Relaxed structures: I4/m Nb4N5(100) on Fm-3m Cu(111)

3 cells of Nb4N5(100) on 16 of Cu(111), with [001] along [1-21]; the film is strained by +2.3% and −2.0% in the plane and +0.3% along its normal. The learned potential PET-MAD placed the film on the substrate, for up to three pairs of terminations. DFT then relaxed up to 6 Å on each side of the interface, with the rest of the substrate held and the rest of the film rigid, and the same atoms of each slab alone.

The interface (96 Cu, 60 N and 48 Nb atoms), relaxed in r2SCAN+rVV10:
204
Lattice="0 4.3716 0 -20.1915 0 0 0 0 38.4" pbc="T T F"
Cu -18.929 0.724 6.73
Cu -16.405 0.724 6.73
Cu -13.881 0.724 6.73
Cu -11.357 0.724 6.73
Cu -8.833 0.724 6.73
Cu -6.309 0.724 6.73
Cu -3.785 0.724 6.73
Cu -1.261 0.724 6.73
Cu -17.667 2.909 6.73
Cu -15.143 2.909 6.73
Cu -12.619 2.909 6.73
Cu -10.095 2.909 6.73
Cu -7.571 2.909 6.73
Cu -5.047 2.909 6.73
Cu -2.523 2.909 6.73
Cu 0.001 2.909 6.73
Cu -17.668 1.452 8.757
Cu -15.144 1.452 8.757
Cu -12.62 1.452 8.757
Cu -10.096 1.452 8.757
Cu -7.572 1.452 8.757
Cu -5.048 1.452 8.757
Cu -2.524 1.452 8.757
Cu 0 1.452 8.757
Cu -18.93 3.638 8.757
Cu -16.406 3.638 8.757
Cu -13.882 3.638 8.757
Cu -11.358 3.638 8.757
Cu -8.834 3.638 8.757
Cu -6.31 3.638 8.757
Cu -3.786 3.638 8.757
Cu -1.262 3.638 8.757
Cu -20.187 0.002 10.79
Cu -17.663 0.002 10.79
Cu -15.139 0.002 10.79
Cu -12.615 0.002 10.79
Cu -10.091 0.002 10.79
Cu -7.567 0.002 10.79
Cu -5.043 0.002 10.79
Cu -2.519 0.002 10.79
Cu -18.925 2.188 10.79
Cu -16.401 2.188 10.79
Cu -13.877 2.188 10.79
Cu -11.353 2.188 10.79
Cu -8.829 2.188 10.79
Cu -6.305 2.188 10.79
Cu -3.781 2.188 10.79
Cu -1.257 2.188 10.79
Cu -18.893 0.729 12.831
Cu -11.361 0.715 12.818
Cu -6.273 0.711 12.841
Cu -3.803 0.698 12.842
Cu -13.894 0.754 12.844
Cu -8.814 0.771 12.789
Cu -1.252 0.772 12.788
Cu -20.17 2.93 12.829
Cu -10.098 2.942 12.822
Cu -7.539 2.92 12.824
Cu -2.53 2.929 12.829
Cu -16.388 0.75 12.87
Cu -17.652 2.941 12.877
Cu -15.143 2.928 12.867
Cu -12.623 2.925 12.862
Cu -5.035 2.891 12.912
Cu -20.12 1.437 14.824
Cu -7.472 1.442 14.822
Cu -2.59 1.44 14.794
Cu -10.118 1.474 14.787
Cu -8.801 3.741 14.76
Cu -1.255 3.754 14.77
Cu -12.57 1.422 14.851
Cu -17.669 1.495 14.895
Cu -16.396 3.703 14.943
Cu -13.872 3.713 14.897
Cu -5.019 1.438 14.996
Cu -15.129 1.525 14.982
Cu -18.958 3.641 14.953
Cu -11.364 3.592 14.963
Cu -6.29 3.641 14.966
Cu -3.776 3.596 15.006
Cu -1.295 2.249 16.518
Cu -8.782 2.26 16.561
Cu -10.032 0.085 16.814
Cu -13.552 2.285 16.823
Cu -17.77 0.067 16.931
Cu -2.505 0.064 16.937
Cu -15.097 0.059 17.003
Cu -7.515 0.064 17.015
Cu -16.594 2.254 16.96
Cu -4.987 0.037 17.081
Cu -12.443 0.105 17.096
Cu -19.074 2.236 17.116
Cu -6.23 2.229 17.068
Cu -0.05 0.055 17.15
Cu -3.77 2.233 17.354
Cu -11.127 2.277 17.449
N -1.285 0.042 18.797
N -14.749 0.042 18.897
N -8.091 0.049 18.876
Nb -14.821 2.22 19.032
Nb -8.168 2.232 19.009
Nb -1.32 2.225 18.97
N -16.756 2.228 19.447
N -10.109 2.235 19.482
N -3.283 2.228 19.485
Nb -16.795 0.038 19.631
Nb -10.13 0.049 19.64
Nb -3.339 0.042 19.609
N -18.851 0.039 20.246
N -5.386 0.043 20.227
Nb -18.665 2.227 20.182
Nb -5.206 2.228 20.176
N -12.15 0.043 20.281
Nb -11.969 2.23 20.289
Nb -14.182 0.043 20.927
Nb -7.456 0.05 20.893
Nb -0.709 0.04 20.89
N -14.087 2.229 20.943
N -7.321 2.234 20.894
N -0.578 2.227 20.916
N -16.128 0.043 21.585
N -9.388 0.047 21.585
N -2.65 0.043 21.574
N -18.169 2.226 22.207
N -11.408 2.232 22.232
N -4.699 2.23 22.189
Nb -18.051 0.042 22.307
Nb -11.323 0.048 22.33
Nb -4.592 0.047 22.299
N -20.116 0.043 22.932
N -6.643 0.041 22.936
N -13.382 0.041 22.961
Nb -20.186 2.231 23.054
Nb -13.459 2.227 23.056
Nb -6.719 2.224 23.052
Nb -15.428 0.046 23.584
Nb -8.681 0.049 23.575
Nb -1.963 0.043 23.57
N -15.493 2.231 23.697
N -8.761 2.233 23.691
N -2.035 2.23 23.686
Nb -17.568 2.22 24.274
Nb -10.837 2.22 24.274
Nb -4.107 2.22 24.274
N -17.454 0.043 24.395
N -10.723 0.043 24.395
N -3.993 0.043 24.395
N -19.496 2.232 25.017
N -12.766 2.232 25.017
N -6.035 2.232 25.017
N -14.811 0.049 25.637
N -8.08 0.049 25.637
N -1.35 0.049 25.637
Nb -14.7 2.239 25.756
Nb -7.97 2.239 25.756
Nb -1.239 2.239 25.756
N -16.772 2.24 26.339
N -10.042 2.24 26.339
N -3.311 2.24 26.339
Nb -16.824 0.043 26.495
Nb -10.093 0.043 26.495
Nb -3.363 0.043 26.495
N -18.878 0.047 27.001
N -12.147 0.047 27.001
N -5.417 0.047 27.001
Nb -18.806 2.235 27.008
Nb -12.076 2.235 27.008
Nb -5.346 2.235 27.008
Nb -14.121 0.048 27.668
Nb -7.39 0.048 27.668
Nb -0.66 0.048 27.668
N -14.082 2.236 27.816
N -7.352 2.236 27.816
N -0.621 2.236 27.816
N -16.126 0.042 28.481
N -9.396 0.042 28.481
N -2.665 0.042 28.481
Nb -18.169 0.046 29.112
Nb -11.438 0.046 29.112
Nb -4.707 0.046 29.112
N -18.193 2.232 29.156
N -11.462 2.232 29.156
N -4.732 2.232 29.156
N -13.46 0.052 29.799
N -6.729 0.052 29.799
N 0.001 0.052 29.799
Nb -13.511 2.242 30.128
Nb -6.78 2.242 30.128
Nb -0.05 2.242 30.128
Nb -15.508 0.047 30.285
Nb -8.777 0.047 30.285
Nb -2.047 0.047 30.285
N -15.476 2.236 30.693
N -8.746 2.236 30.693
N -2.015 2.236 30.693
Nb -17.52 2.229 31.017
Nb -10.79 2.229 31.017
Nb -4.059 2.229 31.017
N -17.385 0.05 31.128
N -10.655 0.05 31.128
N -3.924 0.05 31.128
N -19.339 2.242 31.725
N -12.608 2.242 31.725
N -5.878 2.242 31.725

The strained slab of I4/m Nb4N5(100) alone (60 N and 48 Nb atoms), relaxed in r2SCAN+rVV10:
108
Lattice="0 4.3716 0 -20.1915 0 0 0 0 26.88" pbc="T T F"
N -14.813 0.057 6.933
N -8.082 0.057 6.933
N -1.352 0.057 6.933
Nb -14.882 2.242 7.228
Nb -8.151 2.242 7.228
Nb -1.421 2.242 7.228
N -16.801 2.243 7.545
N -10.07 2.243 7.544
N -3.34 2.243 7.544
Nb -16.717 0.056 7.94
Nb -9.986 0.056 7.94
Nb -3.256 0.056 7.941
N -18.786 0.058 8.314
N -12.055 0.057 8.314
N -5.325 0.058 8.314
Nb -18.634 2.244 8.544
Nb -11.903 2.244 8.545
Nb -5.173 2.244 8.544
Nb -14.024 0.056 8.988
Nb -7.294 0.055 8.988
Nb -0.563 0.055 8.988
N -14.071 2.242 9.054
N -7.341 2.242 9.054
N -0.61 2.242 9.054
N -16.06 0.058 9.78
N -9.329 0.057 9.78
N -2.599 0.057 9.78
N -18.108 2.241 10.424
N -11.377 2.241 10.424
N -4.647 2.241 10.424
Nb -18.08 0.057 10.511
Nb -11.35 0.057 10.511
Nb -4.619 0.057 10.511
N -20.084 0.055 11.114
N -13.353 0.055 11.114
N -6.623 0.055 11.114
Nb -13.459 2.241 11.233
Nb -6.729 2.241 11.233
Nb 0.002 2.241 11.233
Nb -15.38 0.059 11.736
Nb -8.65 0.06 11.736
Nb -1.919 0.059 11.736
N -15.475 2.245 11.881
N -8.744 2.245 11.881
N -2.014 2.245 11.881
Nb -17.541 2.233 12.451
Nb -10.81 2.233 12.451
Nb -4.08 2.233 12.451
N -17.427 0.056 12.572
N -10.697 0.056 12.572
N -3.966 0.056 12.572
N -19.469 2.245 13.194
N -12.739 2.245 13.194
N -6.008 2.245 13.194
N -14.784 0.062 13.814
N -8.053 0.062 13.814
N -1.323 0.062 13.814
Nb -14.674 2.253 13.933
Nb -7.943 2.253 13.933
Nb -1.212 2.253 13.933
N -16.745 2.253 14.516
N -10.015 2.253 14.516
N -3.284 2.253 14.516
Nb -16.797 0.056 14.672
Nb -10.066 0.056 14.672
Nb -3.336 0.056 14.672
N -18.851 0.06 15.178
N -12.121 0.06 15.178
N -5.39 0.06 15.178
Nb -18.78 2.248 15.185
Nb -12.049 2.248 15.185
Nb -5.319 2.248 15.185
Nb -14.094 0.061 15.845
Nb -7.364 0.061 15.845
Nb -0.633 0.061 15.845
N -14.055 2.249 15.993
N -7.325 2.249 15.993
N -0.594 2.249 15.993
N -16.099 0.055 16.658
N -9.369 0.055 16.658
N -2.638 0.055 16.658
Nb -18.142 0.059 17.29
Nb -11.411 0.059 17.29
Nb -4.681 0.059 17.29
N -18.166 2.245 17.333
N -11.436 2.245 17.333
N -4.705 2.245 17.333
N -20.164 0.066 17.977
N -13.433 0.066 17.977
N -6.703 0.066 17.977
Nb -13.484 2.255 18.305
Nb -6.753 2.255 18.305
Nb -0.023 2.255 18.305
Nb -15.481 0.06 18.463
Nb -8.751 0.06 18.463
Nb -2.02 0.06 18.463
N -15.449 2.249 18.87
N -8.719 2.249 18.87
N -1.988 2.249 18.87
Nb -17.493 2.242 19.194
Nb -10.763 2.242 19.194
Nb -4.032 2.242 19.194
N -17.358 0.063 19.306
N -10.628 0.063 19.306
N -3.897 0.063 19.306
N -19.312 2.255 19.902
N -12.582 2.255 19.902
N -5.851 2.255 19.902

The interface (96 Cu, 60 N and 48 Nb atoms), relaxed in r2SCAN+rVV10:
204
Lattice="0 4.3716 0 -20.1915 0 0 0 0 38.4" pbc="T T F"
Cu -18.929 0.724 6.888
Cu -16.405 0.724 6.888
Cu -13.881 0.724 6.888
Cu -11.357 0.724 6.888
Cu -8.833 0.724 6.888
Cu -6.309 0.724 6.888
Cu -3.785 0.724 6.888
Cu -1.261 0.724 6.888
Cu -17.667 2.909 6.888
Cu -15.143 2.909 6.888
Cu -12.619 2.909 6.888
Cu -10.095 2.909 6.888
Cu -7.571 2.909 6.888
Cu -5.047 2.909 6.888
Cu -2.523 2.909 6.888
Cu 0.001 2.909 6.888
Cu -17.668 1.452 8.915
Cu -15.144 1.452 8.915
Cu -12.62 1.452 8.915
Cu -10.096 1.452 8.915
Cu -7.572 1.452 8.915
Cu -5.048 1.452 8.915
Cu -2.524 1.452 8.915
Cu 0 1.452 8.915
Cu -18.93 3.638 8.915
Cu -16.406 3.638 8.915
Cu -13.882 3.638 8.915
Cu -11.358 3.638 8.915
Cu -8.834 3.638 8.915
Cu -6.31 3.638 8.915
Cu -3.786 3.638 8.915
Cu -1.262 3.638 8.915
Cu -20.187 0.002 10.948
Cu -17.663 0.002 10.948
Cu -15.139 0.002 10.948
Cu -12.615 0.002 10.948
Cu -10.091 0.002 10.948
Cu -7.567 0.002 10.948
Cu -5.043 0.002 10.948
Cu -2.519 0.002 10.948
Cu -18.925 2.188 10.948
Cu -16.401 2.188 10.948
Cu -13.877 2.188 10.948
Cu -11.353 2.188 10.948
Cu -8.829 2.188 10.948
Cu -6.305 2.188 10.948
Cu -3.781 2.188 10.948
Cu -1.257 2.188 10.948
Cu -18.916 0.733 12.982
Cu -16.383 0.726 12.996
Cu -13.861 0.745 13.005
Cu -8.825 0.74 13.007
Cu -6.308 0.73 13.024
Cu -3.793 0.723 12.989
Cu -1.256 0.701 12.982
Cu -11.345 0.77 12.977
Cu -20.189 2.909 12.995
Cu -17.646 2.909 12.983
Cu -15.126 2.927 13.002
Cu -10.081 2.939 12.974
Cu -7.563 2.928 13.019
Cu -5.054 2.912 13.024
Cu -2.522 2.903 12.986
Cu -12.61 2.953 13.003
Cu -17.642 1.427 15.02
Cu -2.49 1.421 14.997
Cu -0.024 1.424 14.999
Cu -15.111 1.466 15.037
Cu -12.6 1.54 15.021
Cu -10.082 1.539 15.026
Cu -18.91 3.634 14.984
Cu -3.764 3.639 15.046
Cu -11.32 3.744 15.001
Cu -5.03 1.43 15.071
Cu -7.569 1.466 15.06
Cu -16.385 3.639 15.071
Cu -6.313 3.646 15.105
Cu -1.266 3.592 15.07
Cu -13.882 3.691 15.075
Cu -8.822 3.68 15.075
Cu -18.962 2.103 16.936
Cu -12.627 0.152 17.038
Cu -16.398 2.154 17.035
Cu -3.68 2.155 16.983
Cu -11.384 2.387 17.015
Cu -20.164 4.321 17.039
Cu -10.068 0.111 17.073
Cu -6.258 2.107 17.105
Cu -13.865 2.301 17.105
Cu -8.778 2.266 17.102
Cu -17.707 4.221 17.11
Cu -2.445 4.37 17.119
Cu -15.1 0.027 17.206
Cu -1.19 2.202 17.222
Cu -5.031 4.232 17.167
Cu -7.537 4.346 17.213
N -9.09 1.034 18.572
N -15.809 1.257 18.624
N -2.438 1.381 18.569
N -11.171 3.33 19.109
N -17.868 3.526 19.119
N -4.456 3.551 19.123
Nb -11.168 1.155 19.313
Nb -17.853 1.339 19.306
Nb -4.437 1.339 19.34
N -13.091 1.209 19.898
N -19.815 1.3 19.87
N -6.382 1.321 19.86
Nb -13.094 3.402 20.017
Nb -19.814 3.477 20.004
Nb -6.375 3.474 20.024
Nb -8.375 1.247 20.331
Nb -1.612 1.318 20.325
Nb -15.077 1.236 20.38
N -15.142 3.437 20.609
N -8.425 3.419 20.6
N -1.68 3.496 20.576
N -10.377 1.215 21.234
N -17.105 1.283 21.24
N -3.634 1.31 21.236
Nb -10.475 3.389 21.203
Nb -17.203 3.473 21.211
Nb -3.74 3.504 21.203
N -12.436 3.413 21.919
N -19.164 3.482 21.912
N -5.705 3.483 21.916
N -7.779 1.255 22.547
N -1.052 1.285 22.539
N -14.503 1.258 22.564
Nb -14.377 3.443 22.67
Nb -7.652 3.432 22.665
Nb -0.918 3.473 22.654
N -9.705 3.439 23.264
N -16.434 3.452 23.269
N -2.97 3.466 23.261
Nb -16.51 1.266 23.38
Nb -9.775 1.254 23.375
Nb -3.045 1.281 23.377
Nb -11.739 3.445 23.884
Nb -18.472 3.454 23.881
Nb -5.008 3.459 23.883
N -18.541 1.271 24.028
N -11.811 1.271 24.028
N -5.08 1.271 24.028
Nb -13.885 1.273 24.607
Nb -7.155 1.273 24.607
Nb -0.424 1.273 24.607
N -13.771 3.451 24.728
N -7.041 3.451 24.728
N -0.31 3.451 24.728
N -15.813 1.262 25.35
N -9.083 1.262 25.35
N -2.352 1.262 25.35
N -17.858 3.445 25.97
N -11.128 3.445 25.97
N -4.397 3.445 25.97
Nb -17.748 1.254 26.089
Nb -11.018 1.254 26.089
Nb -4.287 1.254 26.089
N -19.847 1.263 26.66
N -13.117 1.263 26.66
N -6.386 1.263 26.66
Nb -19.897 3.448 26.797
Nb -13.166 3.448 26.797
Nb -6.436 3.448 26.797
Nb -15.137 1.257 27.364
Nb -8.407 1.257 27.364
Nb -1.676 1.257 27.364
N -15.193 3.444 27.379
N -8.462 3.444 27.379
N -1.732 3.444 27.379
Nb -17.201 3.446 28.022
Nb -10.471 3.446 28.022
Nb -3.74 3.446 28.022
N -17.234 1.26 28.139
N -10.504 1.26 28.139
N -3.773 1.26 28.139
N -19.232 3.451 28.785
N -12.501 3.451 28.785
N -5.771 3.451 28.785
N -14.471 1.264 29.489
N -7.74 1.264 29.489
N -1.01 1.264 29.489
Nb -14.543 3.449 29.499
Nb -7.812 3.449 29.499
Nb -1.082 3.449 29.499
Nb -16.649 1.26 30.012
Nb -9.919 1.26 30.012
Nb -3.188 1.26 30.012
N -16.544 3.446 30.221
N -9.813 3.446 30.221
N -3.083 3.446 30.221
Nb -18.6 3.45 30.609
Nb -11.869 3.45 30.609
Nb -5.139 3.45 30.609
N -18.526 1.261 30.932
N -11.796 1.261 30.932
N -5.065 1.261 30.932
Nb -13.713 1.259 31.33
Nb -6.983 1.259 31.33
Nb -0.252 1.259 31.33
N -13.762 3.442 31.563
N -7.032 3.442 31.563
N -0.301 3.442 31.563

The strained slab of I4/m Nb4N5(100) alone (60 N and 48 Nb atoms), relaxed in r2SCAN+rVV10:
108
Lattice="0 4.3716 0 -20.1915 0 0 0 0 26.88" pbc="T T F"
N -15.948 1.272 6.986
N -9.217 1.272 6.986
N -2.487 1.272 6.986
N -17.926 3.457 7.507
N -11.196 3.458 7.507
N -4.465 3.457 7.507
Nb -17.779 1.273 7.64
Nb -11.048 1.273 7.64
Nb -4.318 1.273 7.64
N -19.797 1.272 8.101
N -13.066 1.272 8.101
N -6.336 1.272 8.101
Nb -19.767 3.458 8.433
Nb -13.036 3.458 8.433
Nb -6.306 3.458 8.433
Nb -15.056 1.273 8.587
Nb -8.325 1.273 8.587
Nb -1.595 1.273 8.587
N -15.102 3.458 8.912
N -8.372 3.459 8.912
N -1.641 3.459 8.912
N -17.075 1.273 9.536
N -10.345 1.273 9.536
N -3.614 1.273 9.536
Nb -17.121 3.458 9.556
Nb -10.391 3.458 9.556
Nb -3.66 3.458 9.556
N -19.138 3.458 10.26
N -12.407 3.458 10.26
N -5.677 3.458 10.26
N -14.506 1.273 10.89
N -7.776 1.273 10.89
N -1.045 1.273 10.89
Nb -14.419 3.458 11.029
Nb -7.688 3.458 11.029
Nb -0.958 3.458 11.029
Nb -16.492 1.271 11.717
Nb -9.762 1.271 11.717
Nb -3.031 1.271 11.717
N -16.406 3.458 11.652
N -9.676 3.458 11.652
N -2.945 3.458 11.652
Nb -18.445 3.458 12.225
Nb -11.714 3.458 12.225
Nb -4.984 3.458 12.225
N -18.523 1.276 12.368
N -11.792 1.276 12.368
N -5.062 1.276 12.368
Nb -13.867 1.279 12.947
Nb -7.136 1.279 12.947
Nb -0.406 1.279 12.947
N -13.752 3.456 13.068
N -7.022 3.456 13.068
N -0.291 3.456 13.068
N -15.795 1.267 13.69
N -9.064 1.267 13.69
N -2.334 1.267 13.69
N -17.84 3.45 14.31
N -11.109 3.45 14.31
N -4.379 3.45 14.31
Nb -17.73 1.259 14.429
Nb -10.999 1.259 14.429
Nb -4.269 1.259 14.429
N -19.829 1.268 14.999
N -13.098 1.268 14.999
N -6.368 1.268 14.999
Nb -19.878 3.453 15.137
Nb -13.148 3.453 15.137
Nb -6.417 3.453 15.137
Nb -15.119 1.262 15.704
Nb -8.388 1.262 15.704
Nb -1.658 1.262 15.704
N -15.174 3.449 15.719
N -8.444 3.449 15.719
N -1.713 3.449 15.719
Nb -17.183 3.451 16.362
Nb -10.452 3.451 16.362
Nb -3.721 3.451 16.362
N -17.215 1.265 16.479
N -10.485 1.265 16.479
N -3.754 1.265 16.479
N -19.213 3.456 17.125
N -12.482 3.456 17.125
N -5.752 3.456 17.125
N -14.452 1.269 17.829
N -7.722 1.269 17.829
N -0.991 1.269 17.829
Nb -14.524 3.455 17.839
Nb -7.794 3.455 17.839
Nb -1.063 3.455 17.839
Nb -16.631 1.265 18.352
Nb -9.9 1.265 18.352
Nb -3.17 1.265 18.352
N -16.525 3.451 18.561
N -9.794 3.451 18.561
N -3.064 3.451 18.561
Nb -18.581 3.455 18.949
Nb -11.85 3.455 18.949
Nb -5.12 3.455 18.949
N -18.507 1.266 19.272
N -11.777 1.266 19.272
N -5.046 1.266 19.272
Nb -13.694 1.265 19.67
Nb -6.964 1.265 19.67
Nb -0.233 1.265 19.67
N -13.743 3.447 19.903
N -7.013 3.447 19.903
N -0.282 3.447 19.903

The interface (96 Cu, 60 N and 48 Nb atoms), relaxed in r2SCAN+rVV10:
204
Lattice="0 4.3716 0 -20.1915 0 0 0 0 38.4" pbc="T T F"
Cu -18.929 0.724 6.574
Cu -16.405 0.724 6.574
Cu -13.881 0.724 6.574
Cu -11.357 0.724 6.574
Cu -8.833 0.724 6.574
Cu -6.309 0.724 6.574
Cu -3.785 0.724 6.574
Cu -1.261 0.724 6.574
Cu -17.667 2.909 6.574
Cu -15.143 2.909 6.574
Cu -12.619 2.909 6.574
Cu -10.095 2.909 6.574
Cu -7.571 2.909 6.574
Cu -5.047 2.909 6.574
Cu -2.523 2.909 6.574
Cu 0.001 2.909 6.574
Cu -17.668 1.452 8.602
Cu -15.144 1.452 8.602
Cu -12.62 1.452 8.602
Cu -10.096 1.452 8.602
Cu -7.572 1.452 8.602
Cu -5.048 1.452 8.602
Cu -2.524 1.452 8.602
Cu 0 1.452 8.602
Cu -18.93 3.638 8.602
Cu -16.406 3.638 8.602
Cu -13.882 3.638 8.602
Cu -11.358 3.638 8.602
Cu -8.834 3.638 8.602
Cu -6.31 3.638 8.602
Cu -3.786 3.638 8.602
Cu -1.262 3.638 8.602
Cu -20.187 0.002 10.634
Cu -17.663 0.002 10.634
Cu -15.139 0.002 10.634
Cu -12.615 0.002 10.634
Cu -10.091 0.002 10.634
Cu -7.567 0.002 10.634
Cu -5.043 0.002 10.634
Cu -2.519 0.002 10.634
Cu -18.925 2.188 10.634
Cu -16.401 2.188 10.634
Cu -13.877 2.188 10.634
Cu -11.353 2.188 10.634
Cu -8.829 2.188 10.634
Cu -6.305 2.188 10.634
Cu -3.781 2.188 10.634
Cu -1.257 2.188 10.634
Cu -15.122 2.942 12.649
Cu -7.568 2.947 12.641
Cu -18.936 0.743 12.687
Cu -13.855 0.734 12.682
Cu -11.347 0.718 12.749
Cu -8.843 0.739 12.688
Cu -6.295 0.742 12.678
Cu -3.777 0.741 12.733
Cu -1.268 0.736 12.702
Cu -16.396 0.754 12.674
Cu -17.664 2.911 12.654
Cu -12.593 2.913 12.693
Cu -10.105 2.888 12.696
Cu -5.02 2.911 12.678
Cu -2.524 2.916 12.701
Cu -0.009 2.94 12.672
Cu -7.571 1.55 14.649
Cu -16.414 3.651 14.64
Cu -17.672 1.441 14.737
Cu -15.108 1.528 14.67
Cu -0.006 1.529 14.716
Cu -18.888 3.625 14.679
Cu -13.825 3.637 14.703
Cu -8.877 3.629 14.672
Cu -6.258 3.618 14.662
Cu -12.609 1.486 14.793
Cu -5.08 1.466 14.795
Cu -2.509 1.479 14.809
Cu -11.318 3.619 14.8
Cu -3.788 3.657 14.755
Cu -1.289 3.651 14.753
Cu -10.088 1.403 14.861
Cu -7.558 0.044 16.425
Cu -15.162 0.031 16.517
Cu -20.089 0.024 16.568
Cu -16.405 2.22 16.702
Cu -12.549 0.024 16.757
Cu -5.113 0.01 16.824
Cu -2.614 0.018 16.845
Cu -8.82 2.236 16.802
Cu -3.837 2.209 16.797
Cu -17.623 0.022 16.851
Cu -18.867 2.213 16.863
Cu -11.295 2.219 16.916
Cu -13.853 2.219 16.956
Cu -1.229 2.209 16.95
Cu -6.35 2.206 17.088
Cu -10.042 0.042 17.299
N -7.449 2.233 18.804
Nb -14.235 0.036 18.913
Nb -7.461 0.006 18.887
Nb -0.724 0.035 18.926
N -14.203 2.221 18.885
N -0.749 2.215 18.878
N -9.39 0.033 19.394
N -2.615 0.03 19.45
N -16.105 0.035 19.544
Nb -16.424 2.221 19.515
Nb -9.7 2.212 19.483
Nb -2.951 2.22 19.493
N -18.262 2.219 20.111
N -11.522 2.219 20.105
N -4.787 2.216 20.109
N -13.515 0.035 20.801
N -6.776 0.031 20.791
N -0.043 0.033 20.819
Nb -20.041 2.219 20.865
Nb -13.31 2.221 20.853
Nb -6.579 2.215 20.854
N -15.512 2.22 21.428
N -8.782 2.217 21.413
N -2.058 2.218 21.435
Nb -15.604 0.034 21.633
Nb -8.877 0.032 21.59
Nb -2.146 0.033 21.615
Nb -17.552 2.22 22.157
Nb -10.811 2.219 22.15
Nb -4.085 2.218 22.155
N -17.6 0.034 22.301
N -10.866 0.033 22.293
N -4.139 0.032 22.294
Nb -19.676 0.033 22.904
Nb -12.947 0.033 22.905
Nb -6.226 0.032 22.889
N -19.6 2.218 22.979
N -12.855 2.219 22.974
N -6.134 2.216 22.968
N -14.887 0.034 23.623
N -8.164 0.033 23.603
N -1.431 0.033 23.614
N -16.929 2.219 24.225
N -10.198 2.219 24.225
N -3.468 2.219 24.225
Nb -16.819 0.028 24.344
Nb -10.088 0.028 24.344
Nb -3.358 0.028 24.344
N -18.89 0.028 24.927
N -12.16 0.028 24.927
N -5.429 0.028 24.927
Nb -18.942 2.225 25.083
Nb -12.212 2.225 25.083
Nb -5.481 2.225 25.083
Nb -14.193 0.027 25.57
Nb -7.462 0.027 25.57
Nb -0.732 0.027 25.57
N -14.247 2.23 25.725
N -7.516 2.23 25.725
N -0.786 2.23 25.725
Nb -16.321 2.233 26.304
Nb -9.591 2.233 26.304
Nb -2.86 2.233 26.304
N -16.207 0.038 26.425
N -9.476 0.038 26.425
N -2.746 0.038 26.425
N -18.252 2.226 27.028
N -11.521 2.226 27.028
N -4.79 2.226 27.028
N -13.554 0.041 27.734
N -6.824 0.041 27.734
N -0.093 0.041 27.734
Nb -20.183 2.228 27.784
Nb -13.453 2.228 27.784
Nb -6.722 2.228 27.784
N -15.534 2.227 28.345
N -8.804 2.227 28.345
N -2.074 2.227 28.345
Nb -15.592 0.038 28.448
Nb -8.862 0.038 28.448
Nb -2.131 0.038 28.448
Nb -17.545 2.222 29.028
Nb -10.814 2.222 29.028
Nb -4.084 2.222 29.028
N -17.659 0.037 29.143
N -10.929 0.037 29.143
N -4.198 0.037 29.143
Nb -19.838 0.042 29.898
Nb -13.108 0.042 29.898
Nb -6.377 0.042 29.898
N -19.651 2.228 29.871
N -12.92 2.228 29.871
N -6.19 2.228 29.871
N -14.948 0.045 30.502
N -8.218 0.045 30.502
N -1.487 0.045 30.502
Nb -16.893 0.045 30.995
Nb -10.163 0.045 30.995
Nb -3.432 0.045 30.995
N -16.973 2.229 31.186
N -10.243 2.229 31.186
N -3.512 2.229 31.186
Nb -18.865 2.223 31.664
Nb -12.135 2.223 31.664
Nb -5.404 2.223 31.664
N -18.905 0.044 31.883
N -12.174 0.044 31.883
N -5.444 0.044 31.883
